Relaxed point defects in MoAlO4 (C2/m)

Each is one defect in a periodic cell, named by the atoms that it adds and removes. Nearby atoms may have rearranged, and its site needn't be the most stable one. Unless it was free, the lattice is the bulk crystal's, which may come from another functional.

One Al vacancy (Al15Mo16O64, charge +1), loosely relaxed in r2SCAN:
95
Lattice="9.091 5.7114 -0.02 -9.091 5.7114 0.02 -0.3376 5.7114 9.0933" pbc="T T T"
Mo 0.037 1.539 0.034
Mo -4.566 4.234 0.031
Mo -4.567 7.185 0.032
Mo 0.037 9.882 0.034
O -5.416 5.709 0.82
O -0.939 5.71 0.917
O 8.127 5.71 0.858
O -5.481 8.542 0.936
O 3.611 8.591 0.915
O -1.103 2.885 1.003
O 3.499 5.711 0.972
O -1.103 8.536 1.002
O 1.258 1.649 1.303
O 5.84 7.149 1.325
O 1.26 9.772 1.304
O -3.252 9.983 1.345
O -3.242 4.288 1.404
O 1.322 4.279 1.37
O -3.243 7.133 1.405
O 1.322 7.143 1.369
Al -2.299 5.711 2.191
Al 2.164 5.711 2.243
Al -2.257 11.421 2.211
Al -6.876 8.574 2.308
Al 2.217 8.556 2.286
Al 6.661 8.563 2.33
Al -2.43 8.57 2.35
O 7.622 7.133 3.131
O -1.468 9.999 3.148
O -1.46 4.265 3.208
O 3.051 4.312 3.158
O 3.053 7.111 3.157
O -1.46 7.154 3.204
O 3.127 9.835 3.236
O -5.963 7.298 3.256
O 0.85 5.716 3.537
O 5.444 5.711 3.485
O -3.612 5.71 3.558
O 5.355 8.517 3.65
O 0.797 8.59 3.639
O -8.297 8.54 3.662
O -3.736 8.616 3.669
O 0.674 11.423 3.705
Mo -4.757 7 4.509
Mo 4.389 7.016 4.546
Mo -0.129 9.954 4.51
Mo 4.335 10.133 4.49
Mo -0.152 12.907 4.531
Mo -0.174 4.444 4.55
Mo -0.181 6.991 4.556
Mo -4.702 10.116 4.566
O -1.13 8.639 5.442
O 3.459 8.516 5.479
O -5.633 8.616 5.498
O -1.095 11.426 5.472
O -1.138 14.208 5.45
O -1.206 5.714 5.559
O 3.29 5.71 5.562
O 3.343 11.422 5.598
O 1.12 7.149 5.884
O -3.396 7.161 5.919
O -7.974 9.981 5.905
O -3.376 10.045 5.939
O 1.182 9.999 5.895
O 5.694 9.972 5.902
O -3.377 12.8 5.94
O 1.178 12.844 5.896
Al 2.096 8.562 6.74
Al -2.504 5.711 6.838
Al -6.995 8.57 6.759
Al -2.549 8.559 6.789
Al 6.531 8.575 6.78
Al -2.489 11.422 6.841
Al -7.139 11.424 6.928
Al 1.934 11.422 6.866
O 2.864 7.133 7.728
O -1.678 7.205 7.695
O 7.411 9.929 7.676
O -6.227 10.001 7.746
O -1.66 9.996 7.713
O 2.919 9.979 7.739
O -1.662 12.849 7.714
O 2.92 12.866 7.737
O 0.708 8.597 8.024
O 0.708 14.247 8.024
O 5.266 11.421 8.075
O 0.578 5.71 8.158
O -3.945 8.638 8.167
O -3.918 11.424 8.205
O 0.617 11.422 8.183
O -3.947 14.206 8.169
Mo -0.347 9.851 9.08
Mo 4.218 10.149 9.072
Mo 4.22 12.695 9.07
Mo -0.347 12.992 9.08

One Mo vacancy (Al16Mo15O64, charge +2), loosely relaxed in r2SCAN:
95
Lattice="9.091 5.7114 -0.02 -9.091 5.7114 0.02 -0.3376 5.7114 9.0933" pbc="T T T"
Mo 4.531 4.281 0.009
Mo -0.004 9.987 0.009
O 3.627 2.911 0.898
O 3.642 5.675 0.877
O 3.61 8.506 0.912
O -0.934 8.6 0.892
O -0.907 11.388 0.908
O -1.016 2.797 0.958
O -5.586 5.733 1.024
O -1.008 5.771 0.981
O -3.252 4.269 1.347
O 5.878 7.118 1.345
O -7.766 7.132 1.383
O -3.233 7.137 1.36
O 1.33 7.153 1.351
O -3.188 9.993 1.365
O 1.35 9.993 1.382
O 1.47 4.314 1.451
Al 2.174 2.902 2.194
Al -2.29 8.564 2.207
Al 2.197 8.559 2.216
Al -2.251 11.422 2.224
Al -2.36 2.858 2.273
Al -2.321 5.712 2.311
Al 2.024 5.698 2.318
Al 2.07 11.426 2.336
O 7.614 7.167 3.135
O -1.505 4.268 3.17
O -6.014 7.108 3.195
O 3.076 7.089 3.152
O -1.494 7.157 3.163
O -1.469 9.967 3.152
O 3.06 9.975 3.152
O 3.149 4.199 3.251
O 5.457 5.773 3.526
O 0.896 8.548 3.542
O -3.763 5.687 3.636
O -3.723 8.497 3.59
O -8.186 8.561 3.587
O 5.322 8.626 3.598
O 0.766 5.707 3.696
O 0.755 11.424 3.661
Mo 4.386 7.079 4.543
Mo -0.17 9.863 4.548
Mo 4.379 10.039 4.527
Mo -0.177 12.969 4.544
Mo -0.172 4.153 4.55
Mo -4.719 7.345 4.56
Mo -0.168 7.258 4.554
Mo -4.709 10.26 4.563
O -1.1 5.709 5.436
O 3.431 8.62 5.448
O -1.113 11.42 5.404
O 3.426 11.406 5.411
O -5.705 8.501 5.529
O -1.25 8.551 5.524
O 7.852 8.561 5.536
O 3.312 5.777 5.572
O -3.423 7.08 5.914
O 1.142 7.172 5.938
O -3.481 9.889 5.852
O 1.158 9.982 5.907
O 5.681 9.991 5.919
O -3.401 12.836 5.91
O 1.149 12.86 5.926
O -7.947 9.964 5.97
Al -2.431 5.711 6.775
Al 2.033 8.584 6.817
Al -2.346 11.395 6.804
Al 1.996 11.412 6.796
Al 1.898 5.721 6.857
Al -2.491 8.609 6.901
Al -2.542 14.282 6.896
Al 1.944 14.257 6.891
O -1.668 7.115 7.731
O 2.881 7.148 7.744
O -1.782 10.001 7.654
O 2.902 10.007 7.679
O 7.397 10.009 7.7
O 2.874 12.818 7.715
O -1.653 12.877 7.739
O -6.202 9.962 7.776
O -3.879 11.448 8.03
O -3.961 8.502 8.146
O 0.676 8.509 8.128
O 0.65 11.468 8.11
O 5.143 8.59 8.157
O -8.497 11.384 8.209
O 5.141 11.432 8.171
O 0.598 14.308 8.205
Mo -0.334 7.49 9.092
Mo -4.882 10.196 9.094
Mo -0.333 12.488 9.092
Mo -4.873 12.725 9.087
Mo 4.231 12.933 9.065

One Mo vacancy (Al16Mo15O64, charge +4), loosely relaxed in r2SCAN:
95
Lattice="9.091 5.7114 -0.02 -9.091 5.7114 0.02 -0.3376 5.7114 9.0933" pbc="T T T"
Mo -0.007 1.787 0
Mo -4.541 7.028 0.013
Mo 4.534 7.278 -0.006
Mo -0.011 10.001 0.006
O 3.632 2.924 0.905
O 3.641 5.697 0.871
O 3.586 8.529 0.929
O -0.93 8.598 0.882
O -0.923 11.393 0.897
O -1.019 2.795 0.985
O -5.583 5.742 1.03
O -1.016 5.77 0.974
O -3.226 7.14 1.349
O -3.251 4.262 1.357
O -7.779 7.121 1.385
O 5.863 7.123 1.36
O 1.326 7.16 1.368
O -3.193 10.007 1.365
O 1.325 9.985 1.411
O 1.443 4.31 1.469
Al 2.171 2.888 2.135
Al 2.174 5.698 2.212
Al 6.805 5.71 2.189
Al -2.273 8.575 2.199
Al -2.343 5.714 2.285
Al 2.131 8.567 2.282
Al 6.716 8.562 2.256
Al 2.1 11.424 2.292
O -1.47 10.001 3.146
O -1.467 4.296 3.197
O 3.155 4.405 3.237
O 7.621 7.137 3.171
O -6.02 7.16 3.182
O -1.478 7.153 3.164
O 3.066 7.172 3.165
O 3.031 10.001 3.178
O -3.662 8.507 3.525
O -3.747 5.64 3.61
O 0.821 5.773 3.648
O 5.381 5.796 3.583
O -8.166 8.556 3.597
O 5.329 8.593 3.624
O 0.76 8.555 3.659
O 0.782 11.4 3.65
Mo -0.163 4.107 4.547
Mo 4.376 6.942 4.55
Mo -0.157 7.028 4.529
Mo -4.723 7.201 4.547
Mo 4.381 9.972 4.53
Mo -0.152 12.988 4.538
Mo -4.716 9.737 4.553
Mo -0.191 10.02 4.565
O -1.102 8.597 5.422
O 3.466 8.569 5.427
O -1.11 11.371 5.438
O 3.419 11.368 5.448
O -1.139 5.776 5.462
O 3.378 5.777 5.51
O 7.876 8.558 5.522
O -5.787 8.507 5.579
O -3.461 10.08 5.828
O -3.392 7.162 5.91
O 1.15 7.162 5.927
O -7.973 10.023 5.936
O 1.176 9.983 5.901
O 5.687 10.026 5.923
O 1.117 12.839 5.918
O -3.394 12.884 5.914
Al 2.02 8.581 6.815
Al -2.439 11.39 6.829
Al 2.021 11.399 6.815
Al 6.563 11.433 6.848
Al 1.932 5.734 6.88
Al -2.456 8.585 6.867
Al -2.553 14.282 6.9
Al 1.945 14.263 6.909
O -1.762 9.984 7.603
O -1.658 7.118 7.721
O 2.893 7.149 7.732
O 2.901 9.988 7.688
O 7.396 10.011 7.688
O 2.868 12.824 7.731
O -1.654 12.867 7.721
O -6.205 9.988 7.771
O -3.956 8.51 8.138
O 0.668 8.509 8.132
O -3.878 11.46 8.063
O 0.661 11.478 8.116
O 5.144 8.606 8.168
O -8.488 11.381 8.214
O 5.134 11.438 8.17
O 0.594 14.32 8.186
Mo 4.216 10 9.079
Mo -4.882 10.198 9.099
Mo -0.338 12.494 9.091

One Mo vacancy (Al16Mo15O64, charge -2), loosely relaxed in r2SCAN:
95
Lattice="9.091 5.7114 -0.02 -9.091 5.7114 0.02 -0.3376 5.7114 9.0933" pbc="T T T"
Mo 4.538 4.407 -0.008
Mo -4.544 6.997 0.014
O -5.432 8.553 0.914
O -0.958 8.62 0.897
O 3.638 8.56 0.903
O -0.914 11.393 0.901
O -1.037 2.79 0.967
O -5.601 5.706 1.035
O 3.517 5.712 1.039
O -0.983 5.776 0.973
O 5.882 7.12 1.34
O 1.308 7.172 1.35
O -3.213 4.307 1.37
O -7.787 7.121 1.379
O -3.201 7.128 1.359
O -3.201 10.012 1.361
O 1.344 9.987 1.397
O 1.4 4.269 1.457
Al 2.234 2.901 2.158
Al 2.269 8.556 2.189
Al -2.258 11.427 2.225
Al -2.295 5.71 2.273
Al 2.054 5.65 2.286
Al -2.416 8.569 2.292
Al 6.663 8.571 2.272
Al 2.079 11.433 2.315
O -1.464 7.176 3.148
O 7.621 7.169 3.132
O -1.464 9.971 3.149
O 3.121 4.227 3.22
O -1.474 4.258 3.162
O -6.034 7.102 3.174
O 3.05 7.097 3.161
O 3.074 9.998 3.179
O -3.633 5.747 3.546
O 5.466 5.758 3.513
O 0.921 8.561 3.542
O -8.164 8.549 3.594
O -3.767 8.568 3.625
O 5.312 8.59 3.608
O 0.766 5.71 3.679
O 0.76 11.423 3.662
Mo -0.167 4.141 4.539
Mo 4.377 7.081 4.535
Mo -0.158 7.267 4.544
Mo 4.377 10.184 4.535
Mo -0.179 12.978 4.545
Mo -4.714 7.106 4.555
Mo -0.171 9.852 4.551
Mo -4.713 10.215 4.555
O -1.097 5.711 5.428
O -1.103 11.421 5.411
O -1.264 8.549 5.516
O -5.661 8.567 5.484
O 3.443 8.589 5.461
O 7.833 8.561 5.528
O 3.297 11.459 5.544
O 3.288 5.758 5.556
O -3.393 7.102 5.935
O 1.133 7.168 5.938
O -3.459 9.938 5.872
O 1.138 9.968 5.927
O 5.679 9.997 5.892
O -3.386 12.807 5.929
O 1.126 12.887 5.943
O -7.963 9.971 5.96
Al -2.416 5.721 6.775
Al -7.011 8.569 6.818
Al 2.092 8.571 6.797
Al -2.391 11.361 6.804
Al 1.958 11.421 6.817
Al 1.922 5.716 6.865
Al -2.571 8.612 6.933
Al -2.605 14.267 6.901
O -1.737 9.981 7.633
O -1.642 7.121 7.73
O 2.873 7.12 7.729
O -6.227 10.012 7.749
O 2.877 10.019 7.72
O 7.411 9.987 7.673
O 2.864 12.84 7.731
O -1.643 12.884 7.739
O 0.701 8.502 8.122
O -3.853 11.423 8.051
O 5.264 11.417 8.054
O 0.647 11.486 8.118
O -3.996 8.553 8.196
O 5.116 8.56 8.167
O -8.514 11.393 8.209
O 0.621 14.331 8.193
Mo -0.337 7.509 9.091
Mo -4.875 10.119 9.098
Mo -0.337 12.519 9.091
Mo 4.208 12.709 9.077
Mo -0.337 15.676 9.092

One O vacancy (Al16Mo16O63, charge +2), loosely relaxed in r2SCAN:
95
Lattice="9.091 5.7114 -0.02 -9.091 5.7114 0.02 -0.3376 5.7114 9.0933" pbc="T T T"
Mo 0.009 4.155 0
Mo -4.562 4.415 0.015
Mo -4.554 7.004 0.014
Mo 0.01 7.26 0.007
Mo 0.024 9.854 0.022
O -0.904 5.695 0.911
O 8.262 5.816 0.929
O -5.494 8.557 0.935
O 3.617 8.558 0.889
O -1.009 2.793 1.044
O -5.699 5.732 1.009
O 3.464 5.714 0.985
O -1.062 8.566 1.01
O 5.874 7.124 1.336
O 1.34 4.197 1.379
O -3.228 4.286 1.369
O -3.237 7.12 1.374
O 1.317 7.153 1.371
O -3.213 10.037 1.361
O 1.325 9.987 1.39
Al -2.26 5.711 2.218
Al 2.303 8.516 2.225
Al -2.258 11.437 2.237
Al 2.084 5.731 2.318
Al -2.468 8.574 2.32
Al 6.631 8.561 2.321
Al -6.655 8.706 2.361
Al 2.197 11.261 2.457
O -6.118 7.102 3.093
O -1.484 4.263 3.175
O 3.072 4.403 3.201
O 3.073 7.109 3.176
O -1.498 7.164 3.174
O 7.596 7.159 3.181
O 3.102 9.917 3.183
O -1.482 9.981 3.168
O -3.663 5.712 3.526
O -8.179 8.537 3.492
O 0.9 8.558 3.534
O 0.74 5.713 3.626
O -3.836 8.576 3.621
O 5.312 8.571 3.644
O -3.633 11.438 3.552
O 0.763 11.428 3.598
Mo -0.162 4.148 4.529
Mo -4.728 7.026 4.541
Mo 4.389 7.034 4.548
Mo -0.178 7.263 4.537
Mo -0.183 9.859 4.546
Mo -0.167 12.977 4.54
Mo 4.404 10.121 4.561
Mo -4.692 10.161 4.58
O -1.11 5.702 5.442
O -5.651 8.571 5.43
O -1.282 8.568 5.538
O 3.468 8.574 5.453
O 7.865 8.568 5.545
O -1.079 11.418 5.461
O 3.276 11.42 5.509
O 3.31 5.731 5.556
O -3.437 7.107 5.886
O 1.123 7.162 5.929
O -7.956 9.993 5.94
O 1.128 9.955 5.927
O 5.699 9.975 5.915
O -3.398 10.053 5.927
O -3.387 12.825 5.937
O 1.143 12.873 5.909
Al -2.475 5.655 6.701
Al -6.973 8.571 6.774
Al -2.702 8.622 6.815
Al 2.13 8.562 6.762
Al -2.407 11.44 6.791
Al 1.932 5.725 6.863
Al 1.907 11.42 6.857
Al -2.609 14.255 6.893
O -1.756 7.172 7.613
O 2.92 7.126 7.702
O -1.648 9.944 7.729
O -6.205 10.02 7.731
O 2.893 10.015 7.71
O 7.473 10.028 7.733
O 2.895 12.827 7.696
O -1.638 12.874 7.739
O 5.282 11.421 8.042
O -3.804 11.419 8.109
O 0.743 14.278 8.098
O 0.772 8.498 8.158
O -3.98 8.577 8.168
O 5.141 8.568 8.185
O 0.583 11.41 8.197
O 0.621 5.806 8.268
Mo -0.549 7.264 8.866
Mo 4.209 10.128 9.067
Mo 4.199 12.719 9.072

One O vacancy (Al16Mo16O63, charge +4), loosely relaxed in r2SCAN:
95
Lattice="9.091 5.7114 -0.02 -9.091 5.7114 0.02 -0.3376 5.7114 9.0933" pbc="T T T"
Mo 0.007 4.159 0.002
Mo 4.524 4.455 0.005
Mo 4.526 6.964 0.004
Mo 0.007 7.268 0.002
O -5.43 5.71 0.831
O -0.904 5.712 0.916
O 8.138 5.709 0.851
O -5.491 8.485 0.943
O 3.596 8.647 0.926
O -1.057 2.843 1.025
O 3.463 5.71 1.005
O -1.059 8.58 1.026
O -3.215 4.297 1.347
O -3.215 7.126 1.348
O 5.835 7.152 1.346
O 1.324 4.242 1.374
O -7.767 7.098 1.415
O 1.322 7.179 1.375
O -3.256 9.981 1.367
O 1.324 10.034 1.395
Al -6.718 5.711 2.066
Al -2.267 5.711 2.207
Al -2.247 11.422 2.205
Al 2.078 5.711 2.322
Al -6.87 8.541 2.305
Al -2.437 8.549 2.334
Al 2.218 8.592 2.29
Al 6.656 8.584 2.314
O -1.487 4.258 3.187
O 3.056 4.288 3.161
O -6.063 7.059 3.176
O 3.056 7.135 3.161
O 7.698 7.089 3.156
O -1.487 7.165 3.188
O -1.392 10.045 3.176
O 3.026 10.075 3.158
O -3.65 5.711 3.527
O -3.631 11.423 3.522
O 0.75 5.711 3.631
O -8.226 8.57 3.596
O -3.772 8.566 3.648
O 0.863 8.563 3.577
O 5.318 8.569 3.627
Mo -0.166 4.208 4.539
Mo 4.378 7.008 4.522
Mo -0.167 7.214 4.54
Mo -4.713 10.126 4.542
Mo 4.389 10.126 4.548
Mo -4.702 7.008 4.568
Mo -0.268 9.764 4.637
Mo -0.266 13.081 4.635
O -5.644 8.55 5.442
O 3.446 8.583 5.422
O -1.09 5.711 5.461
O 3.296 5.712 5.527
O -1.101 11.422 5.463
O -1.275 8.529 5.584
O 7.818 8.604 5.563
O 3.339 11.423 5.594
O 1.151 10.036 5.832
O 1.151 12.809 5.833
O -3.395 7.11 5.935
O 1.137 7.164 5.91
O -7.953 9.969 5.929
O -3.42 10.019 5.948
O 5.695 10.022 5.915
O -3.419 12.826 5.947
Al -6.978 8.579 6.745
Al 2.112 8.555 6.726
Al -2.417 5.71 6.773
Al 6.485 8.566 6.835
Al -2.452 11.423 6.797
Al 1.936 5.712 6.872
Al -2.608 8.567 6.857
Al 1.921 11.423 6.86
O 2.914 7.129 7.698
O -1.661 7.157 7.729
O -6.176 10.006 7.719
O -1.683 9.982 7.744
O 2.904 9.981 7.74
O 7.431 9.976 7.708
O -1.682 12.863 7.743
O 2.906 12.865 7.74
O 0.731 8.571 8.055
O 5.156 8.56 8.144
O 5.258 11.421 8.098
O 0.733 14.274 8.054
O -3.936 8.575 8.165
O -8.492 11.421 8.208
O -3.947 11.424 8.216
O 0.601 11.424 8.18
Mo -0.339 7.265 9.08
Mo -4.852 9.903 9.067
Mo -4.845 12.937 9.061
Mo -0.339 15.577 9.08

One O vacancy (Al16Mo16O63, charge +5, atomic moments summing to 0.9 μB), loosely relaxed in r2SCAN:
95
Lattice="9.091 5.7114 -0.02 -9.091 5.7114 0.02 -0.3376 5.7114 9.0933" pbc="T T T"
Mo 0.005 4.16 0.001
Mo 4.528 4.455 0.006
Mo 4.53 6.961 0.004
Mo 0.005 7.262 0.001
O -5.432 5.709 0.824
O 8.141 5.711 0.85
O -0.906 5.711 0.915
O -5.494 8.489 0.937
O 3.592 8.643 0.922
O -1.056 2.846 1.023
O 3.467 5.709 1.014
O -1.057 8.576 1.023
O 1.327 4.244 1.375
O -3.225 4.303 1.362
O -7.766 7.099 1.415
O -3.224 7.12 1.363
O 1.325 7.178 1.376
O 5.834 7.155 1.351
O -3.257 9.98 1.373
O 1.323 10.034 1.396
Al -6.72 5.711 2.062
Al -2.272 5.711 2.213
Al -2.237 11.422 2.196
Al 2.069 5.711 2.315
Al -6.88 8.539 2.292
Al -2.414 8.55 2.317
Al 2.204 8.594 2.277
Al 6.678 8.585 2.296
O -1.499 4.266 3.193
O 3.068 4.271 3.173
O -6.057 7.057 3.175
O 7.693 7.094 3.155
O -1.5 7.157 3.194
O 3.068 7.152 3.173
O -1.397 10.041 3.175
O 3.031 10.077 3.157
O -3.63 11.423 3.523
O -3.713 5.711 3.589
O 0.758 5.711 3.633
O -8.23 8.57 3.593
O -3.77 8.553 3.648
O 0.858 8.563 3.575
O 5.32 8.581 3.626
Mo -0.163 4.211 4.54
Mo 4.378 6.977 4.521
Mo -0.166 7.211 4.542
Mo 4.387 10.022 4.547
Mo -4.713 10.156 4.541
Mo -4.704 7.111 4.566
Mo -0.267 9.768 4.637
Mo -0.265 13.077 4.635
O -5.65 8.541 5.445
O 3.44 8.592 5.425
O -1.086 5.71 5.463
O 3.295 5.711 5.528
O -1.11 11.422 5.463
O 3.395 11.423 5.527
O -1.272 8.53 5.585
O 7.821 8.604 5.563
O 1.163 10.042 5.824
O 1.163 12.803 5.825
O -3.398 7.107 5.935
O 1.141 7.166 5.909
O -7.949 9.968 5.929
O -3.433 10.002 5.937
O 5.693 10.026 5.914
O -3.431 12.843 5.934
Al 2.089 8.556 6.75
Al -2.412 5.711 6.776
Al -7.001 8.578 6.769
Al 6.497 8.569 6.847
Al -2.449 11.423 6.803
Al 1.925 5.712 6.884
Al -2.596 8.565 6.869
Al 1.93 11.422 6.853
O 2.915 7.132 7.694
O -1.659 7.157 7.73
O -6.175 10.004 7.714
O -1.685 9.984 7.741
O 2.91 9.99 7.726
O 7.433 9.977 7.708
O -1.684 12.863 7.74
O 2.912 12.857 7.727
O 0.729 8.574 8.057
O 5.16 8.559 8.147
O 5.262 11.42 8.102
O 0.732 14.271 8.058
O -3.932 8.576 8.169
O -8.494 11.423 8.213
O -3.945 11.424 8.211
O 0.601 11.422 8.178
Mo -0.339 7.264 9.08
Mo -4.854 9.901 9.069
Mo -4.842 12.935 9.058
Mo -0.339 15.581 9.08

One interstitial Al atom (Al17Mo16O64, charge +1, atomic moments summing to 1.8 μB), loosely relaxed in r2SCAN:
97
Lattice="9.091 5.7114 -0.02 -9.091 5.7114 0.02 -0.3376 5.7114 9.0933" pbc="T T T"
Mo -0.006 1.536 0.008
Mo -4.562 4.422 0.047
Mo 4.554 4.425 0.03
Mo -4.823 6.96 0.026
Mo 4.561 7.029 0.013
Al -2.268 7.137 0.02
Mo 0.288 7.315 0.013
O -1.066 5.84 0.803
O 3.527 2.838 0.928
O -1.172 8.444 0.88
O 3.609 8.569 0.92
O -0.937 11.402 0.893
O -1.098 2.862 0.984
O 3.465 5.709 1.004
O -5.76 5.683 1.07
O -3.253 4.325 1.442
O 1.245 4.326 1.389
O 5.859 7.105 1.392
O -7.824 7.171 1.431
O 1.267 9.938 1.44
O -3.257 9.972 1.424
O -3.266 7.098 1.472
O 1.35 7.169 1.479
Al -2.234 11.42 2.241
Al -2.271 5.677 2.33
Al -6.833 8.565 2.281
Al 2.326 8.595 2.286
Al 6.633 8.566 2.318
Al 2.116 5.696 2.381
Al -2.476 8.571 2.426
Al 2.032 11.418 2.369
O 7.634 7.162 3.149
O -1.449 4.254 3.158
O 3.066 4.297 3.17
O -6.032 7.114 3.221
O 3.099 7.115 3.171
O -1.477 7.161 3.189
O -1.453 9.952 3.151
O 3.066 10.034 3.201
O -3.608 5.698 3.621
O -8.177 8.581 3.565
O 0.948 8.563 3.599
O -3.608 11.407 3.571
O 0.766 5.725 3.669
O -3.784 8.566 3.704
O 5.314 8.572 3.657
O 0.747 11.417 3.667
Mo 4.389 7 4.549
Mo -0.159 4.167 4.559
Mo -4.719 6.998 4.58
Mo -0.172 7.274 4.564
Mo -0.167 9.865 4.561
Mo -4.707 10.123 4.572
Mo 4.377 10.11 4.555
Mo -0.154 12.989 4.553
O 3.451 8.55 5.444
O -1.088 11.421 5.428
O -1.097 5.704 5.457
O 3.269 5.712 5.514
O -5.62 8.57 5.466
O 7.826 8.578 5.491
O -1.265 8.58 5.562
O 3.303 11.407 5.568
O 1.118 7.16 5.943
O -7.939 9.953 5.933
O 1.151 9.979 5.942
O -3.396 12.826 5.944
O 1.159 12.874 5.913
O -3.416 7.114 5.965
O -3.421 10.035 5.982
O 5.666 10.022 5.955
Al 2.101 8.58 6.732
Al -2.396 11.416 6.706
Al -2.416 5.709 6.797
Al 1.892 5.681 6.828
Al -6.905 8.569 6.765
Al 6.489 8.599 6.784
Al -2.639 8.568 6.893
Al 1.96 11.422 6.852
O 2.868 7.107 7.634
O -1.641 7.171 7.722
O -6.141 10.049 7.695
O -1.616 10.016 7.709
O 2.972 9.95 7.723
O 7.47 9.95 7.671
O 2.951 12.816 7.702
O -1.607 12.889 7.661
O 0.752 8.566 8.11
O 5.315 11.414 8.13
O 0.887 14.304 8.064
O -3.936 8.585 8.241
O -8.482 11.419 8.214
O 0.691 11.438 8.185
O -3.701 11.542 8.253
O -3.807 14.148 8.329
Mo -0.337 9.851 9.084
Mo -0.311 15.566 9.086

One interstitial Al atom (Al17Mo16O64, charge +3), loosely relaxed in r2SCAN:
97
Lattice="9.091 5.7114 -0.02 -9.091 5.7114 0.02 -0.3376 5.7114 9.0933" pbc="T T T"
Mo -0.01 1.572 0.009
Mo -0.01 4.141 0.002
Mo -4.553 4.356 0.042
Mo 4.567 4.423 0.018
Mo -4.861 6.98 0.015
Mo 4.565 6.991 0.012
Al -2.267 7.135 0.021
Mo 0.326 7.296 0.027
Mo 0.015 9.919 0
O -1.06 5.85 0.803
O -1.13 8.447 0.843
O -5.543 8.518 0.947
O 3.614 8.561 0.917
O -0.933 11.405 0.895
O -1.104 2.872 0.991
O 3.472 5.697 1.004
O -5.725 5.674 1.06
O -3.267 4.34 1.431
O 1.255 4.334 1.377
O 5.856 7.117 1.381
O -7.816 7.154 1.415
O 1.276 9.921 1.407
O -3.255 9.959 1.415
O -3.274 7.108 1.465
O 1.355 7.154 1.459
Al -2.278 5.687 2.343
Al -6.833 8.554 2.292
Al 2.343 8.6 2.305
Al 6.632 8.564 2.337
Al -2.242 11.418 2.256
Al 2.132 5.678 2.404
Al -2.491 8.572 2.443
Al 2.049 11.42 2.378
O 7.627 7.16 3.147
O -1.455 9.947 3.144
O -1.457 4.258 3.157
O 3.069 4.282 3.177
O -6.031 7.112 3.222
O 3.094 7.11 3.171
O -1.478 7.171 3.182
O 3.067 10.039 3.201
O -3.616 5.702 3.621
O -8.186 8.579 3.551
O 0.936 8.559 3.575
O -3.62 11.406 3.57
O 0.763 5.726 3.665
O -3.792 8.571 3.719
O 5.306 8.57 3.66
O 0.743 11.413 3.654
Mo -0.163 4.161 4.549
Mo -0.152 12.987 4.543
Mo -4.721 7 4.59
Mo 4.387 7.005 4.552
Mo -0.17 7.273 4.561
Mo -0.164 9.865 4.552
Mo -4.71 10.121 4.582
Mo 4.38 10.115 4.565
O 3.454 8.551 5.449
O -1.082 11.416 5.413
O -1.089 5.706 5.453
O 3.283 5.717 5.538
O -5.616 8.573 5.48
O 7.834 8.574 5.492
O -1.254 8.581 5.564
O 3.312 11.409 5.582
O 1.124 7.166 5.943
O -7.94 9.948 5.931
O 1.148 9.994 5.936
O 1.158 12.874 5.911
O -3.409 7.116 5.966
O -3.419 10.039 5.99
O 5.676 10.018 5.957
O -3.396 12.817 5.951
Al 2.085 8.599 6.709
Al -2.382 11.416 6.688
Al -2.412 5.712 6.778
Al 1.875 5.676 6.808
Al -6.922 8.568 6.756
Al 6.495 8.588 6.772
Al 1.961 11.432 6.842
Al -2.631 8.568 6.879
O 2.862 7.123 7.655
O -1.638 7.16 7.733
O 2.962 9.943 7.736
O 7.485 9.936 7.682
O -1.618 10.03 7.719
O -6.15 10.067 7.726
O 2.944 12.834 7.718
O -1.599 12.878 7.668
O 0.746 8.579 8.11
O 5.321 11.404 8.122
O 0.851 14.313 8.072
O -3.941 8.583 8.238
O -8.487 11.425 8.216
O 0.671 11.471 8.186
O -3.741 11.539 8.29
O -3.815 14.136 8.329
